Relaxed structures: BeFe on amorphous SiO2

The learned potential PET-MAD made the oxide and the electrode by melting and quenching. DFT then relaxed the atoms toward forces of 0.1 eV/Å.

A periodic stack of oxide and electrode (Be61Fe60O68Si34), relaxed in r2SCAN:
223
Lattice="10.5 0 0 0 10.5 0 0 0 26.4184" pbc="T T T"
Si 0.626 6.279 0.204
O 1.255 2.006 0.282
Si 0.282 3.321 0.422
O 7.094 9.962 0.721
O 0.762 4.792 0.849
O 4.609 8.307 0.765
O 0.822 9.943 0.854
Si 5.381 5.337 1.32
O 0.321 7.384 1.351
O 9.597 2.972 1.501
O 6.613 6.451 1.513
O 3.975 6.032 1.735
Si 1.004 8.736 1.941
Si 3.978 7.641 2.098
O 2.525 8.315 2.304
Si 7.367 10.186 2.284
O 8.868 0.28 2.399
O 5.984 4.423 2.565
O 8.632 5.123 2.688
O 6.222 0.707 2.799
Si 7.118 5.603 2.833
Si 9.37 3.728 2.91
O 7.271 8.898 3.278
O 0.292 9.283 3.306
O 0.605 1.436 3.42
Si 10.026 0.195 3.53
O 0.347 4.052 3.533
O 4.853 7.867 3.45
O 3.863 1.34 3.911
O 8.59 2.836 4.028
Si 5.397 0.909 4.155
O 6.955 6.456 4.178
Si 6.311 7.958 4.199
Si 0.903 2.769 4.313
O 2.347 3 4.921
O 9.243 0.449 4.95
O 5.147 10.037 5.013
O 6.106 2.024 5.087
Si 3.064 1.573 5.307
Si 8.96 2.001 5.395
O 0.009 2.608 5.707
O 2.024 0.459 5.76
O 6.42 8.228 5.846
O 4.021 1.934 6.612
Si 5.4 9.487 6.579
Si 5.763 2.145 6.719
O 8.193 2.228 6.731
O 6.163 0.477 7.094
Be 0.824 2.828 7.145
Be 0.395 5.387 7.086
Be 1.582 0.332 7.223
Be 9.225 7.095 7.17
Be 0.165 8.848 7.338
Be 6.671 7.624 7.526
Be 4.618 6.353 7.729
Be 2.271 5.972 7.942
Be 7.654 2.951 7.988
Be 3.359 2.566 8.079
Be 2.406 8.456 8.084
Fe 5.612 3.876 8.17
Be 7.206 5.283 8.157
Fe 0.362 6.985 8.445
Be 9.349 5.102 8.534
Fe 4.811 8.622 8.535
Fe 8.838 8.96 8.463
Be 9.935 0.673 8.612
Be 6.437 10.49 8.564
Be 9.889 2.897 8.677
Fe 0.923 4.353 8.77
Fe 1.391 1.699 8.897
Fe 3.327 0.087 8.991
Fe 3.726 4.869 9.023
Fe 8.281 6.97 9.07
Fe 0.969 9.678 9.076
Be 3.465 7.098 9.282
Fe 5.856 6.28 9.487
Fe 6.843 8.577 9.688
Be 4.771 3.196 9.904
Be 6.932 3.757 9.864
Be 2.43 3.277 9.994
Fe 8.243 10.427 10.003
Fe 8.578 2.101 10.076
Be 9.952 8.455 10.143
Fe 6.392 1.578 10.195
Be 1.498 7.672 10.171
Fe 1.949 5.618 10.334
Be 5.147 10.086 10.334
Fe 10.122 6.084 10.408
Fe 3.078 9.059 10.41
Be 0.382 2.721 10.473
Be 9.366 4.094 10.491
Fe 3.834 1.472 10.648
Be 1.809 0.457 10.665
Be 4.879 7.923 10.716
Fe 7.799 5.556 10.76
Be 3.961 5.991 10.885
Fe 10.216 0.724 10.964
Be 5.688 4.921 11.335
Be 6.565 7.202 11.543
Fe 3.557 3.983 11.623
Fe 0.962 9.097 11.65
Fe 8.786 7.451 11.742
Be 5.495 2.8 11.83
Fe 0.944 4.347 11.834
Fe 6.945 9.479 11.768
Be 9.202 9.65 11.86
Be 7.822 1.206 11.964
Fe 1.843 2.19 12.041
Fe 7.549 3.624 12.105
Fe 0.561 6.818 12.191
Fe 5.491 0.661 12.338
Fe 9.621 2.682 12.254
Fe 3.126 10.414 12.32
Be 9.413 5.098 12.444
Be 2.533 5.704 12.565
Fe 2.762 7.853 12.604
Fe 4.841 8.987 12.622
Fe 4.743 6.534 12.735
Be 0.965 0.282 12.831
Be 3.88 2.101 12.964
Fe 7.223 5.655 13.054
Be 4.928 4.224 13.301
Fe 9.559 0.739 13.491
Be 8.256 8.904 13.47
Be 2.608 3.759 13.637
Be 6.538 7.72 13.624
Fe 10.373 8.844 13.64
Be 7.406 0.32 13.739
Be 9.262 6.762 13.811
Be 8.083 2.337 13.984
Fe 0.52 2.852 14.04
Fe 5.834 1.911 14.145
Fe 0.744 5.216 14.056
Be 2.174 9.465 14.062
Be 4.229 0.118 14.246
Fe 2.219 1.343 14.191
Be 6.72 3.988 14.486
Fe 9.04 4.225 14.481
Fe 1.102 7.354 14.52
Fe 4.303 8.018 14.55
Fe 3.191 5.888 14.608
Fe 5.527 5.959 14.723
Be 6.119 9.5 14.76
Be 7.791 5.818 15.246
Fe 0.582 0.031 15.288
Fe 8.25 8.08 15.448
Fe 8.857 10.099 15.379
Fe 3.709 2.111 15.525
Fe 4.538 4.157 15.462
Fe 9.62 1.891 15.601
Be 2.297 4.031 15.736
Fe 7.24 1.075 15.802
Be 9.842 6.249 15.819
Fe 2.542 8.125 15.834
Fe 6.285 7.439 16.007
Be 10.423 8.497 15.981
Be 7.888 3.127 16.11
Fe 0.102 4.026 16.108
Be 2.836 10.453 16.051
Fe 5.191 0.643 16.154
Fe 1.355 2.042 16.162
Be 1.537 5.955 16.179
Be 5.812 2.757 16.444
Be 4.132 6.57 16.422
Be 4.724 9.032 16.492
Be 6.368 5.012 16.612
Be 6.967 9.518 16.714
Fe 8.815 4.716 17.105
Be 8.097 6.727 17.111
O 8.805 4.505 19.074
O 0.768 3.041 19.517
O 0.701 5.83 19.487
Si 10.401 4.409 19.667
O 1.917 0.638 20.539
O 1.921 8.279 20.565
Si 8.216 4.8 20.659
Si 1.357 6.717 20.733
Si 1.01 2.004 20.778
O 8.101 6.398 20.872
O 9.035 8.85 20.853
O 10.013 1.275 20.969
O 6.882 4.057 21.178
O 9.69 4.312 21.197
O 2.498 5.668 21.241
Si 1.807 9.722 21.388
Si 9.492 10.3 21.521
O 0.115 6.886 21.742
Si 9.091 7.424 21.673
O 1.779 3.048 21.866
O 4.299 3.836 22.016
Si 2.757 4.363 22.2
O 0.378 9.777 22.203
O 8.097 0.103 22.264
Si 5.86 3.551 22.376
O 6.167 1.961 22.63
O 2.846 9.871 22.625
O 8.641 7.391 23.227
Si 7.438 1.167 23.261
O 8.614 2.244 23.584
O 6.189 4.339 23.739
O 2.56 5.095 23.677
O 1.929 7.842 23.868
Si 2.338 9.426 24.11
Si 2.678 6.513 24.489
O 7.146 0.397 24.659
O 4.223 6.934 24.778
Si 8.693 7.083 24.819
O 1.25 10.453 24.777
Si 8.933 2.469 25.147
O 6.08 8.637 25.063
O 3.582 9.473 25.13
Si 6.751 4.566 25.234
O 7.58 5.956 25.192
O 10.148 3.508 25.353
O 10.066 6.462 25.416
O 8.557 8.575 25.474
Si 4.612 8.309 25.571
Si 7.276 9.566 25.596
O 7.607 3.253 25.721
O 9.543 1.054 25.795
O 2.088 6.443 25.984
Si 0.605 0.586 26.139
O 5.49 4.683 26.273

A periodic stack of oxide and electrode (Be61Fe60O68Si34), relaxed in r2SCAN:
223
Lattice="10.5 0 0 0 10.5 0 0 0 24.9591" pbc="T T T"
Si 6.673 5.135 0.238
O 9.067 2.928 0.438
Si 3.896 6.264 0.376
O 3.048 4.908 0.731
O 5.418 5.961 0.762
O 5.483 10.081 0.807
Si 4.139 0.521 0.895
Si 0.399 7.404 0.895
O 9.278 7.547 0.938
O 8.06 10.256 0.896
O 0.711 5.821 1.025
O 2.869 10.085 1.228
O 1.004 3.141 1.256
O 3.454 7.5 1.298
O 7.814 5.279 1.382
Si 1.661 4.62 1.526
Si 10.008 2.642 1.726
Si 8.444 6.631 1.992
Si 2.716 8.712 2.05
O 4.239 1.653 2.059
O 1.145 8.28 2.062
O 9.862 1.074 2.225
Si 8.372 0.363 2.365
O 7.414 1.635 2.62
O 7.249 7.473 2.678
O 9.523 3.613 2.92
O 1.817 4.645 3.144
O 9.588 6.343 3.087
O 5.722 3.471 3.411
Si 4.54 2.293 3.536
O 3.44 9.037 3.489
O 8.032 9.785 3.556
Si 6.841 2.361 3.951
Si 7.366 8.349 4.04
O 3.549 6.565 4.07
O 3.156 2.691 4.273
O 5.587 1.379 4.466
Si 9.509 3.6 4.541
Si 1.957 3.758 4.506
Si 4.174 8.023 4.532
O 5.788 8.309 4.611
Si 9.7 6.548 4.679
O 8.114 2.779 4.885
O 0.529 3.052 4.902
O 0.77 6.938 4.987
O 8.504 7.635 5.012
O 9.377 5.056 5.242
Si 2.328 6.476 5.211
O 2.331 4.897 5.634
O 3.112 7.842 5.931
Be 6.172 0.21 7.58
Be 2.844 8.172 7.55
Fe 5.458 8.437 7.832
Be 3.894 10.179 8.13
Be 7.033 4.138 8.16
Be 6.892 6.606 8.158
Fe 9.024 7.3 8.222
Be 10.124 9.765 8.154
Fe 2.881 4.67 8.439
Be 0.666 7.75 8.409
Fe 7.561 8.851 8.417
Be 0.622 5.124 8.471
Be 8.796 2.693 8.565
Fe 4.652 6.376 8.694
Be 1.072 3.031 8.795
Fe 8.175 0.361 8.862
Fe 6.62 2.042 8.921
Be 5.148 3.882 8.971
Fe 8.576 5.308 8.978
Be 2.189 1.136 9.054
Fe 4.623 1.543 9.172
Fe 2.343 6.626 9.232
Fe 1.691 9.475 9.29
Be 5.647 9.986 9.387
Fe 3.828 8.366 9.493
Fe 10.407 1.075 9.586
Fe 3.266 3.02 9.69
Be 6.106 7.929 9.811
Fe 10.365 6.361 9.948
Fe 6.272 5.559 10.036
Fe 9.732 8.817 9.972
Fe 9.941 3.633 10.097
Be 7.533 3.756 10.169
Be 3.55 10.412 10.156
Be 3.973 5.015 10.44
Fe 8.147 7.137 10.357
Fe 8.048 1.732 10.573
Fe 1.628 4.783 10.567
Be 1.231 7.837 10.712
Be 7.293 9.551 10.709
Fe 1.494 2.572 10.935
Be 4.714 6.972 10.913
Be 9.182 0.021 11.051
Be 1.629 0.454 11.075
Be 5.901 0.879 11.099
Fe 5.537 3.191 11.157
Be 8.921 5.212 11.27
Fe 5.056 9.301 11.333
Fe 3.641 1.329 11.712
Be 10.123 1.771 11.744
Fe 2.75 6.632 11.691
Fe 2.741 9.092 11.749
Be 9.863 7.582 11.75
Fe 0.407 9.454 11.892
Be 8.488 3.201 12.014
Be 0.518 6.02 11.991
Fe 6.548 7.553 11.989
Fe 3.413 3.506 12.071
Be 6.875 4.973 12.211
Fe 0.107 3.935 12.326
Be 8.44 8.908 12.377
Fe 4.739 5.487 12.477
Fe 7.95 0.912 12.673
Fe 8.457 6.505 12.949
Fe 4.439 7.882 12.974
Fe 1.577 2.312 13.142
Fe 1.971 4.921 13.109
Be 4.068 10.21 13.129
Be 5.64 1.504 13.218
Fe 1.357 7.768 13.178
Fe 6.408 9.799 13.184
Be 1.927 0.059 13.303
Fe 10.029 0.102 13.319
Be 5.388 3.676 13.422
Be 8.925 4.487 13.628
Be 9.43 2.332 13.848
Be 7.345 2.812 13.838
Be 6.137 6.471 13.797
Be 3.652 1.806 14.024
Be 9.753 8.049 13.973
Be 0.167 5.934 14.101
Be 3.228 6.448 14.088
Be 7.407 8.017 14.11
Fe 3.459 3.939 14.362
Be 8.375 9.827 14.398
Be 6.948 4.779 14.572
Fe 0.447 3.774 14.689
Fe 2.803 8.72 14.659
Be 7.05 0.942 14.795
Be 0.566 1.374 14.83
Fe 4.935 0.177 14.962
Fe 5.024 7.999 15.036
Fe 0.506 9.646 15.051
Fe 8.686 6.254 15.236
Fe 4.842 5.471 15.33
Fe 2.578 0.354 15.448
Fe 5.768 2.777 15.398
Fe 8.594 3.74 15.595
Fe 2.04 5.303 15.566
Fe 2.145 2.638 15.716
Fe 0.831 7.426 15.665
Fe 6.677 9.297 15.785
Fe 9.154 0.714 15.888
Fe 6.735 6.801 15.953
Fe 8.719 8.418 16.01
Be 4.067 1.746 16.258
Be 10.344 5.197 16.32
Fe 3.165 7.176 16.251
Be 10.232 2.578 16.475
Be 3.827 3.939 16.546
Be 4.147 9.413 16.486
Be 6.077 0.778 16.594
Be 7.631 2.226 16.613
Be 6.47 4.472 16.553
Be 0.84 0.688 16.712
Be 1.95 9.075 16.747
Be 10.2 9.371 17.032
Be 1.453 4.037 17.131
Be 9.887 7.083 17.233
Be 8.004 10.142 17.408
Fe 1.459 6.255 17.613
O 7.687 10.173 19.074
O 9.54 1.538 19.432
O 1.931 1.776 19.567
O 6.749 7.267 19.57
O 7.121 2.379 19.848
O 4.58 2.478 19.79
O 1.504 5.899 19.886
Si 7.169 8.783 19.947
Si 8.087 1.1 19.981
Si 0.417 1.923 20.177
O 5.906 4.778 20.265
Si 3.192 2.168 20.541
Si 5.862 3.166 20.513
O 0.252 3.496 20.65
Si 6.553 6.171 20.813
Si 1.456 4.539 20.933
O 6.122 9.537 20.992
O 8.319 8.657 21.134
O 2.772 3.631 21.151
O 0.461 0.831 21.348
Si 1.716 6.88 21.251
O 3.227 7.397 21.282
O 7.992 5.724 21.447
O 8.03 0.666 21.562
O 3.473 1.049 21.683
O 0.777 8.105 21.701
O 5.651 6.967 21.928
Si 7.425 9.718 22.035
O 5.713 2.9 22.127
O 1.409 5.569 22.206
Si 4.268 7.626 22.504
Si 0.406 0.581 22.915
O 4.138 9.218 22.93
Si 3.384 0.174 23.044
O 8.089 2.929 22.965
Si 8.601 5.831 22.953
O 9.272 7.257 23.137
Si 10.471 8.291 23.112
O 9.907 9.827 23.22
O 9.7 4.706 23.439
O 1.819 10.487 23.389
O 0.047 2.03 23.54
Si 6.583 2.696 23.477
O 7.094 9.365 23.569
Si 9.419 3.155 23.834
O 3.825 6.724 23.781
O 7.3 5.819 23.891
O 6.573 1.234 24.109
O 3.925 1.045 24.323
O 0.897 7.959 24.408
O 6.191 3.666 24.716
Si 6.803 10.338 24.854

A periodic stack of oxide and electrode (Be61Fe60O68Si34), relaxed in r2SCAN:
223
Lattice="10.5 0 0 0 10.5 0 0 0 26.3931" pbc="T T T"
O 6.988 7.97 0.06
O 5.569 5.739 0.295
Si 3.682 8.843 0.546
O 9.543 4.287 0.738
Si 5.378 4.208 0.773
Si 0.443 5.13 0.835
O 6.873 3.62 0.941
O 1.768 4.21 1.048
Si 6.069 7.087 1.038
O 7.426 10.321 1.295
O 4.766 7.973 1.372
Si 8.343 3.628 1.631
O 3.073 9.892 1.594
O 2.815 1.972 1.877
O 8.717 2.095 1.896
O 4.354 4.172 2.038
Si 2.828 3.566 2.099
O 0.263 6.122 2.086
O 6.954 6.699 2.337
Si 8.345 0.604 2.381
O 9.725 10.285 2.447
Si 2.921 0.572 2.68
O 8.165 4.435 3.03
O 0.572 8.305 3.433
O 1.584 0.262 3.514
Si 7.69 5.896 3.54
Si 0.118 6.776 3.549
O 2.327 3.916 3.582
Si 0.259 9.864 3.607
O 4.129 0.696 3.754
O 7.593 0.682 3.8
O 9.05 6.649 4.026
O 5.012 7.894 4.343
O 1.198 6.094 4.537
O 6.533 5.721 4.696
Si 2.294 4.947 4.807
O 3.813 5.543 5.037
O 10.073 10.118 5.022
Si 5.135 6.44 5.088
Si 7.197 0.543 5.363
Si 4.288 0.901 5.372
O 5.832 1.401 5.616
Si 5.342 8.774 5.697
O 6.793 9.471 5.658
O 3.177 1.874 5.962
O 4.218 9.875 6.018
O 1.759 4.101 6.069
O 0.559 1.804 6.241
Si 10.023 0.568 6.327
O 8.42 1.014 6.33
O 5.33 7.293 6.574
Si 1.932 2.56 6.875
O 10.449 10.153 7.577
Fe 1.15 5.04 7.718
Be 9.747 6.5 8.065
Be 5.187 6.95 8.18
Be 8.23 3.896 8.421
Fe 1.601 6.978 8.483
Be 0.86 0.24 8.646
Be 3.241 5.075 8.63
Fe 0.082 8.564 8.859
Be 7.334 1.568 8.97
Fe 2.078 3.228 9.004
Fe 10.169 4.474 9.033
Be 2.953 1.129 9.128
Be 4.319 3.187 9.249
Be 4.79 8.719 9.444
Fe 2.586 9.401 9.437
Fe 8.066 5.787 9.476
Be 9.434 2.431 9.648
Fe 8.512 8.1 9.613
Be 5.532 5.237 9.658
Fe 3.546 6.867 9.685
Be 1.496 5.479 10.042
Fe 6.407 7.298 10.005
Fe 6.848 9.855 9.955
Be 10.133 6.563 10.081
Be 9.396 10.442 10.113
Fe 7.303 3.34 10.211
Fe 0.988 1.453 10.383
Fe 5.596 1.731 10.36
Be 1.47 7.759 10.481
Be 0.857 9.778 10.586
Fe 4.42 10.476 10.588
Be 3.155 2.361 10.792
Fe 3.312 4.593 10.833
Fe 7.895 1.148 10.968
Fe 0.921 3.546 11.007
Fe 9.444 4.652 11.132
Be 3.528 8.528 11.175
Be 7.024 5.258 11.331
Fe 10.009 8.389 11.349
Fe 5.129 3.794 11.501
Be 8.397 6.865 11.45
Fe 2.484 0.338 11.604
Be 4.996 6.227 11.566
Be 9.716 2.192 11.704
Fe 5.676 8.524 11.662
Fe 2.634 6.584 11.832
Fe 8.017 9.223 11.834
Be 6.168 0.146 11.974
Fe 0.298 6.535 12.299
Fe 10.078 10.498 12.334
Fe 4.427 1.552 12.406
Be 6.495 2.318 12.366
Fe 1.806 8.869 12.473
Be 0.976 1.744 12.62
Be 8.259 3.4 12.585
Be 1.806 4.846 12.595
Fe 2.762 2.937 12.883
Fe 6.717 7.102 12.97
Fe 4.234 9.831 12.979
Fe 7.963 0.842 13.107
Be 8.647 5.486 13.103
Fe 10.444 3.873 13.205
Fe 3.957 7.538 13.172
Fe 3.981 5.143 13.284
Fe 6.514 4.657 13.352
Be 8.763 7.675 13.527
Be 6.754 9.455 13.655
Be 2.711 0.797 13.79
Fe 4.989 3.095 13.907
Fe 9.666 1.903 13.969
Be 1.891 6.67 13.996
Be 5.837 0.827 14.051
Fe 0.324 8.473 14.058
Be 9.098 9.778 14.342
Be 0.7 0.214 14.403
Fe 7.233 2.549 14.431
Be 1.37 2.408 14.547
Fe 10.246 6.139 14.499
Be 5.478 6.148 14.571
Be 2.468 4.356 14.667
Be 5.119 8.433 14.733
Fe 2.524 9.034 14.656
Fe 8.623 4.121 15.03
Be 4.191 0.04 15.119
Fe 7.715 6.123 15.117
Be 3.377 2.48 15.16
Be 3.576 6.726 15.26
Be 7.227 8.203 15.276
Fe 7.825 0.602 15.542
Fe 0.305 4.215 15.497
Be 6.235 4.244 15.499
Fe 9.346 7.821 15.798
Fe 10.239 1.919 15.964
Fe 5.46 1.964 15.974
Fe 1.289 7.672 16.046
Fe 2.308 0.768 16.074
Fe 6.037 9.825 16.091
Fe 4.188 4.538 16.208
Fe 1.75 5.648 16.284
Fe 10.37 9.958 16.334
Fe 5.596 7.043 16.484
Fe 3.717 8.758 16.478
Be 7.678 2.612 16.64
Fe 1.773 3.116 16.629
Be 9.608 5.816 16.667
Be 8.201 9.383 16.894
Fe 7.509 4.94 17.053
Be 7.697 7.2 17.132
Be 4.335 0.26 17.179
Be 3.73 2.482 17.222
Be 9.456 3.628 17.155
Be 1.818 9.498 17.176
Be 3.574 6.647 17.317
Be 6.644 0.857 17.431
Be 9.034 0.931 17.354
Be 0.817 1.043 17.543
Be 5.847 3.392 17.485
Be 10.224 8.282 17.702
Be 2.878 4.528 17.78
Be 5.483 5.442 17.78
Be 5.601 8.669 17.76
O 0.081 8.091 19.276
O 1.05 2.672 19.965
O 0.568 5.457 20.092
O 1.826 10.479 20.288
Si 0.755 9.231 20.392
Si 0.054 6.918 20.514
Si 0.429 3.97 20.758
Si 1.704 1.511 20.932
O 9.377 3.675 20.971
O 9.891 9.846 20.992
O 9.113 6.833 21.232
O 1.112 7.907 21.329
O 3.023 2.268 21.537
O 6.822 3.521 21.596
O 8.474 1.293 21.776
O 3.966 7.624 21.77
Si 8.306 2.879 21.861
O 6.767 7.985 21.912
O 3.643 4.987 22.148
Si 9.777 0.436 22.176
O 0.641 1.312 22.154
O 1.23 4.061 22.178
Si 2.774 3.634 22.448
Si 8.042 7.11 22.427
Si 5.308 8.096 22.617
Si 3.664 6.435 22.901
O 7.405 5.76 23.002
Si 6.959 4.235 23.093
O 5.146 9.578 23.213
O 8.314 3.362 23.445
O 9.683 10.283 23.621
O 5.029 6.891 23.729
O 8.785 7.837 23.653
O 2.424 6.517 23.932
O 3.125 3.224 23.967
O 5.674 3.951 23.982
O 4.958 1.387 24.336
Si 9.709 8.9 24.442
Si 4.586 2.918 24.592
O 0.697 8.327 24.59
Si 5.306 10.347 24.623
O 6.832 10.24 25.136
Si 1.623 7.154 25.2
O 4.332 9.692 25.724
O 0.705 6.004 25.884
O 9.136 9.251 25.907
O 4.562 3.264 26.148
O 2.594 7.819 26.311
Si 7.594 9.46 26.332

A periodic stack of oxide and electrode (Be61Fe60O68Si34), relaxed in r2SCAN:
223
Lattice="10.5 0 0 0 10.5 0 0 0 27.1617" pbc="T T T"
O 4.558 1.427 0.059
O 7.705 8.447 0.775
Si 9.1 7.626 0.895
O 2.553 0.212 1.142
Si 6.2 8.909 1.084
O 10.066 8.721 1.542
Si 5.159 1.323 1.552
O 5.986 10.439 1.69
O 9.292 6.285 1.82
O 5.778 2.761 2.094
O 5.748 7.774 2.119
O 0.442 0.422 2.38
O 1.413 6.104 2.431
O 3.545 4.407 2.474
Si 2.05 0.732 2.646
O 3.863 1.615 2.647
Si 9.988 9.728 2.78
Si 10.377 5.712 2.904
Si 4.442 3.17 3.004
O 10.332 4.098 3.072
Si 2.776 5.67 3.208
O 8.516 10.306 3.247
O 1.621 2.184 3.369
O 3.854 6.837 3.475
Si 5.369 7.389 3.61
O 2.577 10.103 3.728
Si 0.264 2.838 4.016
O 0.051 8.944 4.082
O 9.381 2.021 4.289
O 6.355 6.312 4.361
O 10.001 6.312 4.362
O 5.545 8.737 4.5
Si 8.429 0.74 4.602
O 4.724 3.438 4.555
O 2.265 5.271 4.669
O 6.878 1.129 4.996
Si 2.869 10.082 5.324
O 4.008 0.773 5.454
O 0.806 3.261 5.5
Si 10.456 9.38 5.631
O 9.178 10.385 5.794
Si 5.555 0.987 5.996
Si 1.697 4.523 5.965
Si 6.669 6.163 5.972
Si 9.87 6.444 5.966
O 1.374 10.108 6.028
O 3.598 8.808 6.076
Si 5.235 8.751 6.108
Si 4.695 3.725 6.16
O 8.277 6.079 6.285
O 5.769 4.9 6.483
O 10.178 7.991 6.456
O 0.567 5.525 6.647
O 3.15 4.054 6.663
O 5.973 7.449 6.724
O 5.367 2.384 6.823
O 5.841 10.094 6.792
Fe 0.56 9.246 9.045
Be 3.045 4.015 9.311
Be 4.846 5.304 9.339
Be 1.577 2.302 9.431
Be 6.319 3.35 9.464
Be 3.675 1.95 9.612
Be 10.489 0.79 9.651
Be 1.001 4.521 9.701
Fe 2.211 0.105 9.811
Be 3.98 7.949 9.92
Be 8.339 4.085 10.004
Fe 8.211 1.806 10.159
Be 6.386 7.385 10.152
Fe 1.772 7.986 10.155
Fe 2.799 5.905 10.282
Be 0.202 6.49 10.279
Fe 10.181 2.807 10.415
Be 6.437 9.998 10.387
Be 8.767 10.153 10.39
Be 8.395 6.279 10.518
Be 5.618 1.528 10.588
Be 9.637 8.267 10.625
Fe 4.115 10.114 10.62
Fe 6.568 5.19 10.678
Fe 4.589 3.7 10.854
Fe 4.713 6.346 11.2
Fe 10.013 4.751 11.339
Fe 0.694 9.79 11.331
Be 1.31 1.469 11.365
Fe 2.055 3.598 11.392
Be 6.784 3.24 11.458
Be 9.735 1.083 11.707
Fe 3.632 1.56 11.692
Be 5.197 8.414 11.681
Fe 7.593 8.855 11.821
Be 1.387 5.708 11.914
Fe 7.409 1.042 11.975
Fe 2.927 7.944 12.041
Be 8.741 2.951 12.065
Be 0.7 7.696 12.11
Fe 6.806 6.88 12.231
Be 3.342 5.333 12.429
Fe 9.229 6.924 12.366
Be 2.65 10.263 12.425
Fe 5.466 10.409 12.472
Be 5.532 2.096 12.7
Fe 8.069 4.947 12.712
Fe 9.578 9.394 12.651
Fe 0.195 2.906 12.928
Fe 5.608 4.71 12.965
Fe 3.787 3.316 13.107
Be 0.551 0.573 13.228
Be 2.082 1.996 13.336
Be 7.261 2.829 13.515
Fe 4.601 6.901 13.487
Be 1.352 9.062 13.534
Fe 10.393 5.251 13.554
Fe 8.997 1.367 13.727
Be 7.696 10.122 13.707
Fe 1.923 4.352 13.76
Fe 6.036 8.722 13.812
Fe 2.026 6.733 13.86
Fe 4.01 0.959 14.039
Be 10.359 7.63 14.124
Be 8.208 8.075 14.113
Fe 3.645 8.943 14.074
Be 6.688 6.477 14.259
Fe 6.432 1.175 14.642
Fe 9.063 3.492 14.567
Be 7.125 4.475 14.62
Fe 5.227 3.143 14.745
Be 3.823 5.112 14.657
Fe 2.073 0.252 14.776
Fe 9.82 9.972 14.817
Fe 8.903 6.024 14.991
Fe 0.45 1.715 15.236
Fe 2.835 2.798 15.313
Be 0.534 3.953 15.358
Be 3.24 7.205 15.589
Fe 1.401 8.44 15.622
Be 5.308 10.056 15.559
Fe 5.646 5.376 15.837
Fe 5.285 7.814 15.757
Fe 7.454 9.482 15.822
Be 8.536 1.332 15.886
Fe 0.485 6.442 15.986
Be 9.415 8.19 16.007
Be 3.398 9.527 16.121
Be 4.587 1.506 16.189
Fe 2.183 5.139 16.186
Fe 7.406 7.227 16.202
Fe 6.782 2.975 16.456
Be 7.709 4.942 16.486
Be 0.619 10.199 16.556
Fe 9.43 3.401 16.728
Be 2.308 1.016 16.795
Be 6.616 0.715 16.887
Fe 4.374 3.68 16.857
Fe 1.427 3.046 17.207
Fe 4.029 5.936 17.178
Be 9.102 10.054 17.208
Be 10.29 1.506 17.326
Fe 9.158 6.249 17.474
Be 2.114 7.008 17.538
Be 0.489 4.958 17.684
Be 5.845 6.932 17.683
Be 4.076 8.142 17.66
Fe 0.237 8.222 17.742
Be 2.206 9.306 17.721
Fe 4.421 0.044 17.781
Be 8.17 2.109 17.938
Fe 8.178 8.211 17.95
Fe 6.073 9.223 17.872
Be 6.108 4.684 17.993
Be 3.285 2.22 18.144
Fe 5.468 2.158 18.111
Be 2.714 4.435 18.218
Fe 8.381 4.397 18.402
Be 10.371 3.17 18.703
Be 7.414 6.287 19.121
O 7.274 9.247 19.436
Be 9.643 7.392 19.474
Si 0.808 9.094 19.575
O 0.164 10.421 20.295
O 6.827 6.892 20.547
O 1.893 8.614 20.705
O 9.198 7.901 20.849
Si 7.675 8.401 20.752
O 2.469 6.011 21.133
O 4.949 5.114 21.291
O 4.375 7.73 21.256
Si 5.528 6.609 21.518
Si 2.763 7.576 21.517
O 0.523 2.136 21.558
O 2.811 3.481 21.687
Si 0.202 0.55 21.757
Si 3.443 4.941 21.889
O 7.104 8.969 22.174
Si 1.447 3.093 22.474
O 9.401 0.273 22.753
O 0.644 4.439 22.921
O 1.212 10.346 22.869
O 6.042 6.801 23.043
O 2.441 7.7 23.111
O 3.558 5.375 23.464
Si 6.605 8.245 23.549
O 1.878 2.345 23.835
Si 10.451 10.23 23.931
O 9.61 6.025 24.335
Si 2.835 6.614 24.256
O 5.441 9.091 24.305
Si 0.358 4.989 24.434
O 10.227 8.746 24.511
O 7.786 7.946 24.606
O 1.573 5.918 24.993
Si 9.29 7.493 24.975
O 0.066 0.87 25.098
Si 1.024 2.194 25.201
O 0.228 3.629 25.366
O 3.708 7.411 25.36
Si 4.44 8.85 25.57
O 3.354 10.056 25.792
O 2.095 1.899 26.367
O 9.502 7.257 26.552
Si 3.101 0.744 26.884
O 5.321 8.789 26.915
